Relaxed structures from a DFT study of In on Si's site at the 90° Shockley partial in Si (Fd-3m)

They can include metastable forms and reference structures, such as a clean host or a free molecule. Learned potentials proposed many of the starting structures, and made any amorphous part.

The defect in the dipole's cell (InSi575, charge -1), relaxed in r2SCAN:
576
Lattice="18.8433 -18.9121 -0.0004 21.0148 18.9121 -0.0003 0 0 15.3992" pbc="T T T"
Si 23.083 -12.991 0.046
Si 18.669 -12.201 0.042
Si 25.255 -12.157 0.037
Si 11.929 -9.851 0.034
Si 18.639 -9.841 -0.002
Si 14.168 -9.049 0.001
Si 9.705 -5.787 0.049
Si 30.716 5.788 0.041
Si 26.252 9.063 0.002
Si 21.784 9.854 -0.002
Si 28.493 9.859 0.034
Si 15.167 12.169 0.035
Si 21.752 12.214 0.041
Si 17.339 13.005 0.044
Si 21.006 -16.15 0.105
Si 16.55 -15.35 0.095
Si 16.454 -12.989 0.05
Si 7.474 -6.654 0.054
Si 9.696 -3.371 0.07
Si 31.807 -2.891 0.102
Si 5.066 -2.746 0.111
Si 35.353 2.756 0.108
Si 8.646 2.897 0.129
Si 30.718 3.37 0.056
Si 4.339 3.569 0.104
Si 32.946 6.661 0.051
Si 23.967 13.003 0.051
Si 17.239 15.358 0.1
Si 23.869 15.362 0.095
Si 19.416 16.164 0.103
Si 37.943 -0.39 0.193
Si 2.482 0.405 0.197
Si 4.738 -0.391 0.263
Si 35.684 0.398 0.253
Si 31.473 -0.599 0.388
Si 9.089 0.619 0.534
Si 11.359 0.628 1.423
In 29.085 -0.544 1.464
Si 15.744 -0.397 1.689
Si 24.687 0.41 1.697
Si 26.351 -5.938 1.846
Si 26.432 -3.61 1.813
Si 13.15 -3.474 1.823
Si 19.907 -3.54 1.825
Si 28.652 -3.017 1.841
Si 15.45 -2.742 1.817
Si 22.144 -2.733 1.816
Si 22.423 -0.383 1.751
Si 18.005 0.394 1.751
Si 18.286 2.744 1.813
Si 24.973 2.755 1.821
Si 11.776 2.909 1.783
Si 27.271 3.485 1.829
Si 13.991 3.594 1.801
Si 20.522 3.55 1.825
Si 14.054 5.931 1.841
Si 21.941 -9.851 1.918
Si 15.293 -9.841 1.931
Si 28.52 -9.796 1.865
Si 17.525 -9.055 1.918
Si 24.134 -9.049 1.908
Si 30.736 -6.788 1.861
Si 17.561 -6.692 1.875
Si 24.154 -6.71 1.867
Si 13.085 -5.854 1.879
Si 19.794 -5.899 1.866
Si 20.631 5.91 1.865
Si 27.334 5.864 1.879
Si 16.259 6.702 1.863
Si 22.864 6.703 1.876
Si 9.685 6.8 1.859
Si 16.281 9.046 1.905
Si 22.897 9.067 1.918
Si 11.906 9.808 1.864
Si 18.476 9.855 1.917
Si 25.128 9.854 1.931
Si 17.691 -16.143 2.027
Si 19.888 -15.351 2.022
Si 13.086 -13.024 1.983
Si 19.783 -12.996 1.973
Si 15.313 -12.212 1.969
Si 21.979 -12.203 1.965
Si 10.813 -9.026 1.96
Si 10.827 -6.621 1.961
Si 32.914 -5.979 1.967
Si 6.318 -5.884 1.984
Si 32.855 -3.648 2.031
Si 6.245 -3.512 2.023
Si 34.984 -2.754 2.037
Si 8.466 -2.648 2.031
Si 31.944 2.642 2.018
Si 5.437 2.769 2.039
Si 34.166 3.513 2.021
Si 7.566 3.662 2.041
Si 7.507 5.993 1.968
Si 29.595 6.625 1.956
Si 29.609 9.031 1.959
Si 18.439 12.21 1.962
Si 25.104 12.224 1.97
Si 20.637 13.006 1.972
Si 20.533 15.362 2.02
Si 22.73 16.155 2.027
Si 1.41 -0.397 2.114
Si 39.016 0.41 2.111
Si 34.624 -0.406 2.215
Si 5.805 0.423 2.212
Si 32.338 0.302 2.337
Si 8.085 -0.31 2.393
Si 12.374 -0.305 3.418
Si 25.707 -0.377 3.638
Si 14.668 0.404 3.588
Si 27.947 0.398 3.556
Si 16.554 -3.54 3.748
Si 23.208 -3.526 3.747
Si 18.816 -2.751 3.746
Si 25.429 -2.733 3.723
Si 12.026 -2.646 3.74
Si 19.084 -0.399 3.681
Si 21.339 0.409 3.682
Si 14.998 2.747 3.717
Si 21.609 2.761 3.747
Si 17.22 3.538 3.741
Si 10.773 3.758 3.734
Si 18.638 -9.842 3.849
Si 25.223 -9.829 3.838
Si 27.419 -9.053 3.793
Si 20.852 -9.048 3.838
Si 14.198 -6.668 3.809
Si 20.885 -6.689 3.797
Si 27.422 -6.735 3.774
Si 29.654 -6.099 3.801
Si 16.453 -5.902 3.795
Si 23.099 -5.885 3.786
Si 29.654 -3.811 3.774
Si 28.36 2.705 3.791
Si 23.87 3.552 3.752
Si 17.324 5.895 3.783
Si 23.97 5.915 3.797
Si 10.779 6.063 3.772
Si 12.999 6.738 3.77
Si 19.539 6.7 3.794
Si 26.224 6.683 3.811
Si 13.002 9.057 3.792
Si 19.57 9.059 3.836
Si 15.199 9.834 3.835
Si 21.785 9.854 3.848
Si 16.552 -15.35 3.945
Si 16.454 -12.99 3.9
Si 23.081 -12.993 3.896
Si 18.669 -12.202 3.892
Si 25.253 -12.161 3.888
Si 11.928 -9.851 3.884
Si 14.167 -9.049 3.851
Si 7.475 -6.655 3.903
Si 9.706 -5.787 3.898
Si 9.696 -3.371 3.919
Si 30.714 3.374 3.915
Si 30.713 5.791 3.896
Si 32.944 6.662 3.901
Si 26.253 9.062 3.851
Si 28.494 9.858 3.883
Si 15.168 12.168 3.883
Si 21.752 12.214 3.89
Si 17.34 13.003 3.893
Si 23.967 13.003 3.9
Si 17.242 15.356 3.948
Si 23.869 15.362 3.945
Si 21.005 -16.152 3.955
Si 31.762 -2.895 3.968
Si 5.067 -2.746 3.961
Si 37.953 -0.391 4.047
Si 2.481 0.404 4.046
Si 35.356 2.756 3.957
Si 8.646 2.898 3.978
Si 4.338 3.567 3.954
Si 19.418 16.163 3.954
Si 4.739 -0.391 4.112
Si 35.7 0.403 4.11
Si 31.305 -0.613 4.34
Si 9.091 0.62 4.382
Si 29.045 -0.607 5.298
Si 11.359 0.628 5.272
Si 15.744 -0.397 5.537
Si 28.647 -2.898 5.642
Si 22.387 -0.382 5.619
Si 18.006 0.394 5.6
Si 24.634 0.413 5.57
Si 11.775 2.91 5.633
Si 13.99 3.594 5.65
Si 28.52 -9.8 5.716
Si 30.747 -6.818 5.73
Si 17.559 -6.692 5.726
Si 24.165 -6.692 5.716
Si 13.085 -5.854 5.729
Si 19.791 -5.9 5.717
Si 26.371 -5.923 5.694
Si 26.432 -3.584 5.657
Si 13.15 -3.473 5.673
Si 19.9 -3.541 5.677
Si 15.451 -2.743 5.667
Si 22.135 -2.735 5.668
Si 18.285 2.743 5.662
Si 24.964 2.761 5.679
Si 27.256 3.531 5.705
Si 20.521 3.551 5.675
Si 14.053 5.932 5.691
Si 20.63 5.91 5.715
Si 16.259 6.702 5.713
Si 22.863 6.704 5.726
Si 9.685 6.796 5.71
Si 11.911 9.786 5.726
Si 13.088 -13.019 5.832
Si 19.786 -12.993 5.823
Si 15.315 -12.211 5.818
Si 21.983 -12.198 5.814
Si 15.293 -9.84 5.78
Si 21.947 -9.843 5.768
Si 17.524 -9.055 5.768
Si 10.814 -9.023 5.81
Si 24.143 -9.036 5.757
Si 10.828 -6.619 5.811
Si 32.917 -5.983 5.814
Si 6.318 -5.884 5.833
Si 27.325 5.897 5.75
Si 7.507 5.991 5.819
Si 29.594 6.633 5.81
Si 16.281 9.046 5.755
Si 29.609 9.037 5.81
Si 22.897 9.067 5.768
Si 18.476 9.855 5.766
Si 25.128 9.854 5.78
Si 18.44 12.21 5.811
Si 25.105 12.223 5.818
Si 20.638 13.005 5.821
Si 17.695 -16.141 5.876
Si 19.891 -15.348 5.872
Si 32.854 -3.649 5.878
Si 6.246 -3.512 5.872
Si 34.985 -2.76 5.883
Si 8.467 -2.648 5.88
Si 31.952 2.654 5.87
Si 5.438 2.769 5.889
Si 34.175 3.519 5.868
Si 7.567 3.66 5.892
Si 20.534 15.361 5.869
Si 22.731 16.156 5.877
Si 1.415 -0.396 5.966
Si 34.615 -0.412 6.046
Si 39.024 0.412 5.963
Si 5.808 0.423 6.06
Si 8.087 -0.31 6.242
Si 32.327 0.31 6.202
Si 12.372 -0.305 7.266
Si 28.051 0.309 7.285
Si 25.749 -0.39 7.449
Si 14.665 0.403 7.436
Si 19.07 -0.399 7.539
Si 21.319 0.412 7.546
Si 27.423 -9.048 7.643
Si 20.886 -6.688 7.646
Si 27.426 -6.727 7.624
Si 29.646 -6.053 7.627
Si 16.452 -5.902 7.646
Si 23.101 -5.884 7.636
Si 29.648 -3.746 7.593
Si 16.552 -3.54 7.599
Si 23.205 -3.527 7.596
Si 18.812 -2.751 7.598
Si 25.427 -2.736 7.574
Si 12.025 -2.646 7.59
Si 14.997 2.746 7.566
Si 28.391 2.659 7.596
Si 21.602 2.763 7.601
Si 17.219 3.537 7.59
Si 23.864 3.556 7.607
Si 10.773 3.756 7.585
Si 17.324 5.894 7.631
Si 10.78 6.061 7.623
Si 13.002 6.729 7.626
Si 19.537 6.7 7.643
Si 16.455 -12.989 7.749
Si 23.084 -12.99 7.745
Si 18.67 -12.201 7.741
Si 25.256 -12.156 7.737
Si 11.929 -9.849 7.734
Si 18.639 -9.841 7.698
Si 25.227 -9.823 7.687
Si 14.168 -9.048 7.701
Si 20.853 -9.047 7.688
Si 14.198 -6.667 7.659
Si 9.706 -5.785 7.748
Si 30.716 5.796 7.745
Si 23.966 5.919 7.65
Si 26.216 6.702 7.673
Si 13.007 9.046 7.651
Si 19.571 9.059 7.685
Si 26.249 9.076 7.708
Si 15.2 9.834 7.685
Si 21.785 9.854 7.697
Si 28.493 9.862 7.734
Si 15.169 12.168 7.733
Si 21.754 12.214 7.739
Si 17.342 13.002 7.743
Si 23.968 13.005 7.747
Si 21.009 -16.15 7.804
Si 16.553 -15.349 7.792
Si 7.475 -6.652 7.753
Si 9.696 -3.37 7.769
Si 31.778 -2.888 7.819
Si 5.069 -2.746 7.809
Si 35.357 2.757 7.804
Si 8.646 2.896 7.829
Si 30.725 3.379 7.762
Si 4.341 3.57 7.803
Si 32.947 6.664 7.751
Si 17.241 15.355 7.798
Si 23.872 15.363 7.792
Si 19.418 16.163 7.801
Si 37.946 -0.391 7.888
Si 2.492 0.406 7.893
Si 35.685 0.4 7.947
Si 4.745 -0.39 7.962
Si 31.334 -0.607 8.207
Si 9.089 0.619 8.234
Si 29.068 -0.614 9.128
Si 11.359 0.626 9.123
Si 15.735 -0.397 9.389
Si 24.677 0.406 9.4
Si 26.374 -5.918 9.546
Si 26.438 -3.579 9.508
Si 13.148 -3.474 9.524
Si 19.903 -3.54 9.527
Si 28.656 -2.897 9.497
Si 15.448 -2.743 9.518
Si 22.14 -2.733 9.518
Si 22.412 -0.383 9.455
Si 17.991 0.396 9.452
Si 18.28 2.745 9.513
Si 24.972 2.754 9.522
Si 11.775 2.908 9.483
Si 27.275 3.487 9.53
Si 13.992 3.588 9.501
Si 20.515 3.554 9.527
Si 14.056 5.924 9.543
Si 15.295 -9.838 9.63
Si 21.949 -9.841 9.618
Si 28.521 -9.796 9.566
Si 17.526 -9.054 9.618
Si 24.145 -9.034 9.607
Si 30.738 -6.785 9.564
Si 17.561 -6.691 9.575
Si 24.168 -6.689 9.567
Si 13.084 -5.854 9.579
Si 19.794 -5.899 9.567
Si 20.626 5.913 9.566
Si 27.334 5.871 9.581
Si 16.26 6.699 9.562
Si 22.858 6.708 9.578
Si 9.686 6.799 9.56
Si 16.284 9.042 9.602
Si 22.895 9.071 9.619
Si 11.905 9.809 9.567
Si 18.479 9.853 9.615
Si 25.122 9.868 9.631
Si 17.697 -16.14 9.724
Si 19.893 -15.346 9.72
Si 13.091 -13.016 9.681
Si 19.788 -12.991 9.672
Si 15.318 -12.208 9.668
Si 21.985 -12.196 9.664
Si 10.813 -9.024 9.66
Si 10.826 -6.619 9.661
Si 32.918 -5.981 9.663
Si 6.318 -5.882 9.684
Si 32.857 -3.648 9.734
Si 6.245 -3.511 9.723
Si 34.988 -2.759 9.733
Si 8.466 -2.647 9.731
Si 31.958 2.658 9.721
Si 5.438 2.77 9.74
Si 34.18 3.523 9.716
Si 7.567 3.662 9.742
Si 7.508 5.993 9.668
Si 29.594 6.632 9.659
Si 29.608 9.036 9.659
Si 18.444 12.207 9.66
Si 25.102 12.233 9.669
Si 20.64 13.005 9.67
Si 20.538 15.36 9.716
Si 22.734 16.155 9.724
Si 1.42 -0.396 9.807
Si 39.032 0.414 9.798
Si 34.627 -0.409 9.898
Si 5.807 0.423 9.913
Si 8.086 -0.31 10.094
Si 32.342 0.317 10.066
Si 12.371 -0.305 11.12
Si 28.058 0.312 11.108
Si 25.756 -0.389 11.3
Si 14.665 0.402 11.291
Si 16.553 -3.539 11.449
Si 23.21 -3.525 11.447
Si 18.814 -2.75 11.447
Si 25.433 -2.734 11.427
Si 12.025 -2.647 11.441
Si 19.073 -0.398 11.378
Si 21.324 0.411 11.378
Si 14.997 2.745 11.419
Si 28.396 2.659 11.446
Si 21.605 2.762 11.444
Si 17.218 3.539 11.443
Si 10.773 3.757 11.434
Si 18.641 -9.839 11.548
Si 25.228 -9.821 11.537
Si 20.855 -9.045 11.538
Si 27.424 -9.045 11.493
Si 14.198 -6.667 11.509
Si 20.888 -6.687 11.496
Si 27.428 -6.723 11.476
Si 29.648 -6.046 11.479
Si 16.453 -5.902 11.495
Si 23.103 -5.882 11.487
Si 29.651 -3.739 11.456
Si 23.867 3.552 11.452
Si 17.323 5.895 11.484
Si 23.967 5.917 11.494
Si 10.78 6.062 11.472
Si 13 6.734 11.468
Si 19.537 6.701 11.496
Si 26.216 6.7 11.5
Si 13.005 9.052 11.488
Si 19.57 9.06 11.537
Si 26.248 9.075 11.545
Si 15.202 9.828 11.53
Si 21.784 9.856 11.549
Si 16.558 -15.345 11.641
Si 16.458 -12.986 11.599
Si 23.083 -12.99 11.596
Si 18.673 -12.199 11.591
Si 25.256 -12.156 11.587
Si 11.929 -9.848 11.583
Si 14.169 -9.047 11.551
Si 7.474 -6.652 11.603
Si 9.705 -5.786 11.598
Si 9.695 -3.37 11.619
Si 30.729 3.383 11.61
Si 30.717 5.798 11.594
Si 32.949 6.665 11.601
Si 28.493 9.862 11.583
Si 15.175 12.159 11.577
Si 21.752 12.216 11.591
Si 17.345 12.999 11.59
Si 23.966 13.006 11.602
Si 17.249 15.352 11.644
Si 23.869 15.364 11.645
Si 19.424 16.162 11.647
Si 21.006 -16.15 11.654
Si 31.783 -2.885 11.675
Si 5.067 -2.746 11.661
Si 37.972 -0.39 11.725
Si 2.481 0.405 11.745
Si 35.364 2.761 11.652
Si 8.646 2.897 11.679
Si 4.339 3.57 11.653
Si 4.738 -0.39 11.813
Si 35.729 0.409 11.777
Si 31.346 -0.6 12.059
Si 9.089 0.619 12.084
Si 29.073 -0.599 12.958
Si 11.358 0.628 12.974
Si 15.744 -0.398 13.239
Si 24.656 0.407 13.242
Si 22.399 -0.383 13.292
Si 18.005 0.394 13.302
Si 11.775 2.909 13.333
Si 28.521 -9.798 13.415
Si 30.744 -6.801 13.406
Si 17.561 -6.69 13.425
Si 24.172 -6.686 13.417
Si 13.085 -5.854 13.429
Si 19.793 -5.899 13.416
Si 26.378 -5.913 13.398
Si 26.448 -3.572 13.362
Si 13.15 -3.474 13.373
Si 19.905 -3.54 13.376
Si 28.665 -2.879 13.364
Si 15.45 -2.743 13.368
Si 22.141 -2.733 13.368
Si 18.285 2.744 13.363
Si 24.974 2.755 13.367
Si 27.264 3.525 13.361
Si 13.99 3.594 13.351
Si 20.521 3.551 13.375
Si 14.053 5.932 13.391
Si 20.63 5.91 13.415
Si 27.328 5.895 13.413
Si 16.258 6.703 13.414
Si 22.863 6.704 13.426
Si 9.685 6.799 13.409
Si 11.908 9.799 13.41
Si 13.095 -13.012 13.531
Si 19.786 -12.992 13.523
Si 15.32 -12.206 13.518
Si 21.984 -12.196 13.514
Si 15.296 -9.836 13.48
Si 21.95 -9.841 13.468
Si 17.527 -9.053 13.468
Si 10.814 -9.023 13.51
Si 24.146 -9.032 13.458
Si 10.828 -6.619 13.511
Si 32.924 -5.996 13.504
Si 6.317 -5.884 13.534
Si 7.507 5.992 13.518
Si 29.594 6.634 13.507
Si 16.281 9.047 13.455
Si 29.61 9.037 13.508
Si 22.896 9.067 13.468
Si 18.476 9.856 13.467
Si 25.127 9.854 13.481
Si 18.439 12.21 13.513
Si 25.104 12.224 13.52
Si 20.637 13.006 13.522
Si 17.693 -16.141 13.577
Si 19.89 -15.348 13.571
Si 32.871 -3.67 13.575
Si 6.244 -3.512 13.572
Si 34.994 -2.763 13.574
Si 8.465 -2.648 13.581
Si 31.968 2.667 13.566
Si 5.437 2.769 13.589
Si 34.185 3.529 13.566
Si 7.566 3.661 13.591
Si 20.533 15.362 13.569
Si 22.73 16.156 13.578
Si 1.41 -0.396 13.665
Si 34.675 -0.406 13.711
Si 39.017 0.411 13.66
Si 5.805 0.423 13.762
Si 8.085 -0.311 13.943
Si 32.429 0.339 13.862
Si 27.989 0.411 14.829
Si 12.373 -0.305 14.968
Si 25.755 -0.37 15.129
Si 14.667 0.404 15.139
Si 19.083 -0.399 15.233
Si 21.338 0.408 15.233
Si 27.424 -9.043 15.341
Si 20.888 -6.687 15.345
Si 27.432 -6.723 15.326
Si 29.656 -6.052 15.313
Si 16.453 -5.902 15.345
Si 23.103 -5.881 15.337
Si 29.67 -3.751 15.31
Si 16.555 -3.539 15.299
Si 23.22 -3.521 15.296
Si 18.816 -2.751 15.297
Si 25.444 -2.724 15.281
Si 12.025 -2.646 15.29
Si 14.998 2.747 15.267
Si 28.372 2.695 15.261
Si 21.61 2.76 15.295
Si 17.22 3.538 15.291
Si 23.872 3.55 15.299
Si 10.772 3.758 15.284
Si 17.324 5.895 15.333
Si 23.97 5.914 15.345
Si 10.779 6.063 15.322
Si 12.999 6.737 15.321
Si 19.538 6.7 15.345
Si 13.003 9.056 15.341
Si 25.227 -9.823 15.387
Si 20.853 -9.046 15.387
Si 14.199 -6.668 15.359
Si 26.224 6.685 15.357
Si 19.57 9.059 15.386
Si 15.199 9.835 15.385
